Relaxed structures: I4/mmm In(101) on Ia-3 Lu2O3(110)

15 cells of In(101) on 2 of Lu2O3(110), with [1-5-1] along [1-1-1]; the film is strained by +2.6% and +1.1% in the plane and −3.0% along its normal. The learned potential PET-MAD placed the film on the substrate, for up to three pairs of terminations. DFT then relaxed up to 6 Å on each side of the interface, with the rest of the substrate held and the rest of the film rigid, and the same atoms of each slab alone.

The interface (In75Lu80O120), relaxed in r2SCAN+rVV10:
275
Lattice="8.8676 0 0 2.9559 16.721 0 0 0 43.2" pbc="T T F"
O 4.967 0.748 6.753
Lu 1.667 4.94 6.826
O 3.803 4.956 6.831
O 5.231 7.742 6.755
O 2.011 9.109 6.753
Lu 7.579 13.3 6.826
O 9.715 13.316 6.831
O 11.143 16.103 6.755
O 8.43 5.33 6.921
O 5.474 13.69 6.921
Lu 4.214 2.812 7.018
Lu 7.16 7.018 7.039
Lu 10.126 11.172 7.018
Lu 4.204 15.379 7.039
O 1.951 2.932 7.095
O 6.278 3.157 7.146
O 7.863 11.293 7.095
O 3.322 11.518 7.146
Lu 7.052 1.133 7.199
Lu 4.097 9.493 7.199
Lu 4.241 6.384 8.332
Lu 10.153 14.745 8.332
O 8.125 8.266 8.363
O 5.17 16.627 8.363
O 1.949 6.173 8.493
O 7.861 14.533 8.493
O 8.403 2.188 8.648
Lu 7.43 4.136 8.584
O 5.447 10.548 8.648
Lu 4.474 12.496 8.584
Lu 10.312 8.334 8.667
Lu 7.356 16.694 8.667
O 6.373 6.112 8.761
O 3.417 14.472 8.761
O 6.568 0.085 9.024
Lu 1.635 1.945 8.965
O 3.904 2.103 9.008
O 3.612 8.445 9.024
Lu 7.547 10.306 8.965
O 9.816 10.463 9.008
O 3.954 5.439 10.346
Lu 7.58 7.152 10.326
O 9.866 13.799 10.346
Lu 4.625 15.513 10.326
O 6.369 3.146 10.374
O 3.413 11.507 10.374
Lu 7.564 1.327 10.537
O 8.422 5.077 10.467
Lu 4.608 9.688 10.537
O 5.466 13.438 10.467
O 1.973 3.367 10.627
Lu 1.678 5.506 10.559
O 7.885 11.727 10.627
Lu 7.59 13.867 10.559
O 0.82 0.745 10.723
O 9.675 7.6 10.71
O 6.732 9.106 10.723
O 6.719 15.96 10.71
Lu 4.249 3.291 10.775
Lu 10.161 11.652 10.775
O 3.788 8.356 12.048
O 9.7 16.716 12.048
Lu 7.194 4.319 12.128
O 6.615 6.504 12.133
Lu 4.238 12.679 12.128
O 3.659 14.865 12.133
O 3.659 1.77 12.283
O 9.571 10.13 12.283
Lu 1.478 2.09 12.368
Lu 4.434 6.27 12.368
Lu 7.39 10.451 12.368
Lu 10.346 14.631 12.368
O 8.164 2.41 12.453
O 5.208 10.771 12.453
O 2.252 6.037 12.603
Lu 1.674 8.222 12.608
O 8.164 14.397 12.603
Lu 7.586 16.582 12.608
O 5.079 4.185 12.688
O 10.991 12.545 12.688
Lu 7.586 0.906 13.938
Lu 4.63 9.267 13.938
O 2.123 3.41 14.014
O 8.035 4.946 14.022
O 8.035 11.77 14.014
O 5.079 13.306 14.022
O 0.971 0.819 14.099
O 6.883 9.18 14.099
Lu 4.238 2.858 14.178
Lu 7.194 7.038 14.178
Lu 10.15 11.219 14.178
Lu 4.238 15.399 14.178
O 5.463 1.048 14.342
O 4.941 7.134 14.334
O 9.316 7.459 14.257
O 2.507 9.409 14.342
O 10.852 15.495 14.334
O 6.361 15.82 14.257
Lu 1.282 5.364 14.418
Lu 7.194 13.724 14.418
Lu 1.282 2.229 15.748
O 5.208 4.094 15.668
Lu 7.194 10.589 15.748
O 2.252 12.454 15.668
O 7.896 2.046 15.753
O 4.941 10.406 15.753
O 2.507 6.411 15.903
O 8.419 14.771 15.903
Lu 4.434 0 15.988
Lu 7.39 4.18 15.988
Lu 1.478 8.361 15.988
Lu 4.434 12.541 15.988
O 3.405 1.95 16.073
O 9.316 10.31 16.073
Lu 4.63 6.132 16.228
O 6.883 6.315 16.223
Lu 10.542 14.492 16.228
O 3.927 14.675 16.223
O 9.571 4.267 16.308
O 6.615 12.627 16.308
O 0.971 1.226 17.642
Lu 4.63 2.997 17.558
O 9.316 7.312 17.634
O 6.883 9.587 17.642
Lu 10.542 11.357 17.558
O 6.361 15.672 17.634
O 5.463 0.901 17.719
O 2.507 9.262 17.719
Lu 7.586 1.322 17.798
Lu 1.674 5.503 17.798
Lu 4.63 9.683 17.798
Lu 7.586 13.863 17.798
O 4.941 7.541 17.877
O 10.852 15.902 17.877
O 6.744 3.414 17.954
O 3.788 4.951 17.962
Lu 7.194 7.454 18.038
O 3.788 11.775 17.954
O 9.7 13.311 17.962
Lu 4.238 15.814 18.038
O 0.828 4.175 19.281
O 6.741 12.54 19.292
Lu 4.229 0.138 19.36
O 3.65 2.318 19.356
Lu 10.139 8.505 19.365
O 9.566 10.688 19.365
O 6.615 5.953 19.536
O 3.662 14.315 19.542
Lu 1.476 2.08 19.602
Lu 4.437 6.28 19.596
Lu 7.388 10.443 19.609
Lu 10.35 14.633 19.603
O 2.253 6.601 19.67
O 8.169 14.957 19.675
O 8.164 1.853 19.839
Lu 7.594 4.044 19.832
O 5.204 10.221 19.837
Lu 4.638 12.401 19.835
O 8.026 8.359 19.928
O 5.071 16.717 19.932
O 5.079 0.788 21.246
Lu 1.682 5.103 21.161
Lu 7.606 13.464 21.176
O 3.912 5.014 21.305
O 5.065 7.582 21.273
O 2.104 9.159 21.262
O 9.831 13.381 21.328
O 10.978 15.933 21.287
Lu 4.255 2.894 21.385
Lu 10.158 11.251 21.415
O 6.398 3.277 21.517
Lu 7.189 7.04 21.474
O 3.432 11.653 21.532
Lu 4.233 15.401 21.478
O 1.994 2.959 21.552
O 8.414 5.208 21.581
O 7.921 11.321 21.561
O 5.472 13.583 21.591
Lu 7.21 1.184 21.68
Lu 4.259 9.557 21.697
O 2.217 0.007 22.901
O 1.99 6.348 22.856
Lu 4.202 6.454 22.935
O 8.129 8.365 22.888
O 7.916 14.701 22.892
Lu 10.129 14.817 22.966
O 8.465 2.223 23.122
O 5.523 10.618 23.061
Lu 4.518 12.529 23.143
Lu 4.431 0.039 23.156
Lu 7.437 4.181 23.151
O 6.282 5.964 23.213
Lu 10.334 8.396 23.161
O 3.338 14.33 23.244
Lu 1.729 1.983 23.393
O 3.909 2.181 23.363
Lu 7.597 10.316 23.398
O 9.814 10.545 23.421
O 6.59 0.097 23.492
O 3.622 8.461 23.478
In 1.052 5.372 24.881
In 7.094 13.787 24.993
In 4.247 15.428 25.149
In 7.585 1.228 25.153
In 7.081 7.042 25.197
In 5 2.83 25.272
In 4.595 9.098 25.397
In 10.408 10.88 25.574
In 3.955 5.581 26.051
In 9.847 13.847 26.227
In 4.145 0.091 26.405
In 4.26 12.284 26.374
In 2.066 2.819 26.501
In 1.609 7.873 26.503
In 7.549 10.177 26.661
In 6.668 4.96 27.596
In 11.314 16.249 27.65
In 5.843 1.808 28.537
In 8.729 2.637 28.484
In 9.6 5.71 28.47
In 4.057 7.326 28.546
In 7.707 12.397 28.501
In 2.281 0.525 28.61
In 7.153 7.964 28.573
In 4.764 10.367 28.567
In 5.181 14.182 28.566
In 8.463 15.359 28.64
In 3.715 4.017 28.689
In 11.045 12.792 28.727
In 10.241 9.68 28.768
In 0.912 1.001 31.157
In 4.065 2.116 31.157
In 7.218 3.231 31.157
In 1.503 4.346 31.157
In 4.656 5.46 31.157
In 7.809 6.575 31.157
In 2.094 7.69 31.157
In 5.247 8.804 31.157
In 8.4 9.919 31.157
In 2.686 11.034 31.157
In 5.838 12.149 31.157
In 8.991 13.263 31.157
In 3.277 14.378 31.157
In 6.43 15.493 31.157
In 9.582 16.608 31.157
In 4.714 0.271 33.709
In 7.866 1.385 33.709
In 2.152 2.5 33.709
In 5.305 3.615 33.709
In 8.458 4.729 33.709
In 2.743 5.844 33.709
In 5.896 6.959 33.709
In 9.049 8.074 33.709
In 3.334 9.188 33.709
In 6.487 10.303 33.709
In 9.64 11.418 33.709
In 3.925 12.533 33.709
In 7.078 13.647 33.709
In 10.231 14.762 33.709
In 4.516 15.877 33.709
In 2.8 0.669 36.358
In 5.953 1.783 36.358
In 9.106 2.898 36.358
In 3.391 4.013 36.358
In 6.544 5.128 36.358
In 9.697 6.242 36.358
In 3.982 7.357 36.358
In 7.135 8.472 36.358
In 10.288 9.586 36.358
In 4.573 10.701 36.358
In 7.726 11.816 36.358
In 10.879 12.931 36.358
In 5.165 14.046 36.358
In 8.318 15.16 36.358
In 11.47 16.275 36.358

The strained slab of I4/mmm In(101) alone (In75), relaxed in r2SCAN+rVV10:
75
Lattice="8.8676 0 0 2.9559 16.721 0 0 0 24" pbc="T T F"
In 4.824 0.298 6.841
In 7.977 1.412 6.841
In 2.262 2.527 6.841
In 5.415 3.642 6.841
In 8.568 4.757 6.841
In 2.854 5.871 6.841
In 6.006 6.986 6.841
In 9.159 8.101 6.841
In 3.445 9.216 6.841
In 6.598 10.33 6.841
In 9.751 11.445 6.841
In 4.036 12.56 6.841
In 7.189 13.674 6.841
In 10.342 14.789 6.841
In 4.627 15.904 6.841
In 2.949 0.594 9.457
In 6.102 1.708 9.457
In 9.255 2.823 9.457
In 3.54 3.938 9.457
In 6.693 5.053 9.457
In 9.846 6.167 9.457
In 4.131 7.282 9.457
In 7.284 8.397 9.457
In 10.437 9.511 9.457
In 4.722 10.626 9.457
In 7.875 11.741 9.457
In 11.028 12.856 9.457
In 5.313 13.97 9.457
In 8.466 15.085 9.457
In 11.619 16.2 9.457
In 1.006 1.026 11.993
In 4.16 2.141 11.993
In 7.312 3.256 11.993
In 1.598 4.37 11.993
In 4.751 5.485 11.993
In 7.904 6.6 11.993
In 2.189 7.715 11.993
In 5.342 8.829 11.993
In 8.495 9.944 11.993
In 2.78 11.059 11.993
In 5.933 12.173 11.993
In 9.086 13.288 11.993
In 3.371 14.403 11.993
In 6.524 15.518 11.993
In 9.677 16.632 11.993
In 4.808 0.295 14.545
In 7.961 1.41 14.545
In 2.246 2.525 14.545
In 5.399 3.639 14.545
In 8.552 4.754 14.545
In 2.838 5.869 14.545
In 5.99 6.984 14.545
In 9.143 8.098 14.545
In 3.429 9.213 14.545
In 6.582 10.328 14.545
In 9.735 11.443 14.545
In 4.02 12.557 14.545
In 7.173 13.672 14.545
In 10.326 14.787 14.545
In 4.611 15.902 14.545
In 2.894 0.694 17.194
In 6.047 1.808 17.194
In 9.2 2.923 17.194
In 3.486 4.038 17.194
In 6.639 5.152 17.194
In 9.792 6.267 17.194
In 4.077 7.382 17.194
In 7.23 8.497 17.194
In 10.383 9.611 17.194
In 4.668 10.726 17.194
In 7.821 11.841 17.194
In 10.974 12.956 17.194
In 5.259 14.07 17.194
In 8.412 15.185 17.194
In 11.565 16.3 17.194

The interface (In75Lu80O120), relaxed in r2SCAN+rVV10:
275
Lattice="8.8676 0 0 2.9559 16.721 0 0 0 43.2" pbc="T T F"
O 0.826 4.126 6.674
O 6.737 12.486 6.674
O 3.718 2.289 6.758
O 9.63 10.649 6.758
Lu 4.181 0.213 6.904
O 6.438 5.718 6.897
O 2.374 6.754 6.915
Lu 10.093 8.573 6.904
O 3.482 14.079 6.897
O 8.286 15.115 6.915
Lu 1.488 2.146 7.079
Lu 4.46 6.322 7.115
Lu 7.4 10.507 7.079
Lu 10.372 14.682 7.115
O 2.187 0.006 7.298
O 8.203 1.874 7.266
Lu 7.667 4.028 7.256
O 8.099 8.367 7.298
O 5.247 10.235 7.266
Lu 4.711 12.388 7.256
Lu 1.667 5.172 8.346
Lu 7.579 13.532 8.346
O 5.08 7.588 8.628
O 10.992 15.949 8.628
O 5.077 0.771 8.685
O 3.911 5.049 8.657
Lu 7.207 7.018 8.676
O 2.121 9.131 8.685
O 9.822 13.41 8.657
Lu 4.251 15.379 8.676
Lu 4.254 2.891 8.761
Lu 10.166 11.251 8.761
O 6.369 3.281 8.924
O 8.43 5.22 8.913
O 3.413 11.641 8.924
O 5.474 13.58 8.913
Lu 7.225 1.225 9.02
O 1.996 2.998 8.956
Lu 4.269 9.585 9.02
O 7.908 11.359 8.956
O 8.15 8.261 10.276
O 5.194 16.621 10.276
O 1.968 6.208 10.354
Lu 4.228 6.411 10.403
O 7.879 14.569 10.354
Lu 10.139 14.771 10.403
O 8.433 2.232 10.549
O 5.477 10.593 10.549
Lu 7.402 4.191 10.62
Lu 10.34 8.357 10.635
Lu 4.446 12.552 10.62
Lu 7.384 16.717 10.635
O 6.359 6.129 10.696
O 3.403 14.489 10.696
Lu 1.685 1.959 10.848
Lu 7.597 10.319 10.848
O 3.935 2.155 10.855
O 9.847 10.516 10.855
O 6.63 0.071 10.96
O 3.674 8.432 10.96
Lu 7.586 7.177 12.206
Lu 4.63 15.537 12.206
O 6.361 3.132 12.282
O 3.927 5.407 12.29
O 3.405 11.492 12.282
O 9.839 13.767 12.29
Lu 7.586 1.322 12.446
O 8.419 5.082 12.367
Lu 1.674 5.503 12.446
Lu 4.63 9.683 12.446
O 5.463 13.442 12.367
Lu 7.586 13.863 12.446
O 1.985 3.361 12.525
O 7.896 11.721 12.525
O 0.832 0.77 12.61
O 9.7 7.595 12.602
O 6.744 9.131 12.61
O 6.744 15.955 12.602
Lu 4.238 3.274 12.686
Lu 10.15 11.634 12.686
O 3.788 8.356 13.936
O 9.7 16.716 13.936
Lu 7.194 4.319 14.016
O 6.615 6.504 14.021
Lu 4.238 12.679 14.016
O 3.659 14.865 14.021
O 3.659 1.77 14.171
O 9.571 10.13 14.171
Lu 1.478 2.09 14.256
O 8.164 2.41 14.341
Lu 4.434 6.27 14.256
Lu 7.39 10.451 14.256
O 5.208 10.771 14.341
Lu 10.346 14.631 14.256
O 2.252 6.037 14.491
Lu 1.674 8.222 14.496
O 8.164 14.397 14.491
Lu 7.586 16.582 14.496
O 5.079 4.185 14.576
O 10.991 12.545 14.576
Lu 7.586 0.906 15.826
Lu 4.63 9.267 15.826
O 2.123 3.41 15.902
O 8.035 4.946 15.91
O 8.035 11.77 15.902
O 5.079 13.306 15.91
O 0.971 0.819 15.987
O 6.883 9.18 15.987
Lu 4.238 2.858 16.066
Lu 7.194 7.038 16.066
O 9.316 7.459 16.145
Lu 10.15 11.219 16.066
Lu 4.238 15.399 16.066
O 6.361 15.82 16.145
O 5.463 1.048 16.23
O 4.941 7.134 16.222
O 2.507 9.409 16.23
O 10.852 15.495 16.222
Lu 1.282 5.364 16.306
Lu 7.194 13.724 16.306
O 7.896 2.046 17.642
Lu 1.282 2.229 17.636
O 5.208 4.094 17.557
O 4.941 10.406 17.642
Lu 7.194 10.589 17.636
O 2.252 12.454 17.557
O 2.507 6.411 17.791
O 8.419 14.771 17.791
Lu 4.434 0 17.876
Lu 7.39 4.18 17.876
Lu 1.478 8.361 17.876
Lu 4.434 12.541 17.876
O 3.405 1.95 17.961
O 9.316 10.31 17.961
Lu 4.63 6.132 18.116
O 6.883 6.315 18.111
Lu 10.542 14.492 18.116
O 3.927 14.675 18.111
O 9.571 4.267 18.196
O 6.615 12.627 18.196
Lu 10.546 11.361 19.438
O 0.976 1.225 19.54
Lu 4.636 3 19.451
O 9.306 7.307 19.507
O 6.878 9.573 19.516
O 6.355 15.68 19.529
O 5.468 0.902 19.609
O 2.51 9.266 19.585
Lu 7.59 1.334 19.688
Lu 1.683 5.507 19.674
Lu 4.624 9.68 19.674
Lu 7.593 13.867 19.683
O 3.791 4.949 19.836
O 4.941 7.543 19.751
O 3.796 11.786 19.838
O 9.704 13.324 19.841
O 10.857 15.912 19.76
O 6.758 3.426 19.85
Lu 7.183 7.456 19.901
Lu 4.228 15.82 19.912
O 0.868 4.171 21.192
Lu 10.161 8.498 21.244
O 9.551 10.674 21.213
O 6.767 12.534 21.193
Lu 4.251 0.131 21.267
O 3.662 2.309 21.267
O 6.606 5.982 21.417
O 3.65 14.336 21.427
Lu 1.489 2.092 21.518
Lu 4.41 6.275 21.518
Lu 7.389 10.444 21.481
Lu 10.318 14.642 21.517
O 2.245 6.584 21.552
O 8.15 14.94 21.578
O 8.18 1.859 21.746
O 5.204 10.207 21.717
Lu 4.624 12.402 21.741
Lu 7.591 4.073 21.765
O 8.036 8.367 21.834
O 5.079 16.713 21.868
Lu 1.679 5.075 23.012
O 2.192 9.186 23.012
Lu 7.587 13.381 23.042
O 5.155 0.819 23.097
O 3.893 4.939 23.113
O 5.098 7.576 23.133
O 9.805 13.289 23.109
Lu 7.182 7.08 23.211
Lu 10.159 11.159 23.248
Lu 4.232 15.394 23.231
O 11.014 15.951 23.166
Lu 4.232 2.853 23.298
O 6.394 3.245 23.332
O 3.435 11.601 23.322
O 2.001 2.965 23.427
O 8.445 5.385 23.355
Lu 4.168 9.48 23.439
O 7.946 11.266 23.387
O 5.471 13.669 23.396
Lu 7.16 1.183 23.474
In 10.121 14.537 24.999
In 4.598 6.066 25.109
In 4.608 12.386 25.149
In 7.618 16.195 25.149
In 6.881 10.35 25.212
In 7.249 4.363 25.274
In 1.084 2.864 25.535
In 1.934 0.112 26.044
In 8.437 7.978 26.162
In 1.776 5.932 26.261
In 10.15 10.715 26.446
In 7.716 12.949 26.462
In 6.93 1.104 26.639
In 4.141 2.804 26.654
In 3.909 9.046 26.663
In 3.398 14.316 26.998
In 6.129 14.456 28.436
In 4.41 0.494 28.464
In 8.287 5.947 28.509
In 5.99 7.998 28.504
In 6.417 11.126 28.548
In 3.506 11.592 28.477
In 5.026 5.029 28.617
In 7.578 3.019 28.696
In 1.967 3.869 28.669
In 10.152 15.759 28.715
In 1.112 0.713 28.756
In 2.631 7.308 28.792
In 8.971 9.369 28.816
In 9.549 12.767 28.752
In 3.299 0.194 31.234
In 6.452 1.308 31.234
In 0.738 2.423 31.234
In 3.89 3.538 31.234
In 7.044 4.653 31.234
In 1.329 5.767 31.234
In 4.482 6.882 31.234
In 7.635 7.997 31.234
In 1.92 9.111 31.234
In 5.073 10.226 31.234
In 8.226 11.341 31.234
In 2.511 12.456 31.234
In 5.664 13.57 31.234
In 8.817 14.685 31.234
In 3.102 15.8 31.234
In 8.365 0.924 33.785
In 2.651 2.039 33.785
In 5.804 3.154 33.785
In 8.957 4.269 33.785
In 3.242 5.383 33.785
In 6.395 6.498 33.785
In 9.548 7.613 33.785
In 3.833 8.728 33.785
In 6.986 9.842 33.785
In 10.139 10.957 33.785
In 4.424 12.072 33.785
In 7.577 13.187 33.785
In 10.73 14.301 33.785
In 5.015 15.416 33.785
In 8.168 16.531 33.785
In 1.411 0.526 36.434
In 4.564 1.641 36.434
In 7.717 2.756 36.434
In 2.003 3.87 36.434
In 5.155 4.985 36.434
In 8.308 6.1 36.434
In 2.594 7.215 36.434
In 5.747 8.329 36.434
In 8.9 9.444 36.434
In 3.185 10.559 36.434
In 6.338 11.674 36.434
In 9.491 12.788 36.434
In 3.776 13.903 36.434
In 6.929 15.018 36.434
In 10.082 16.133 36.434
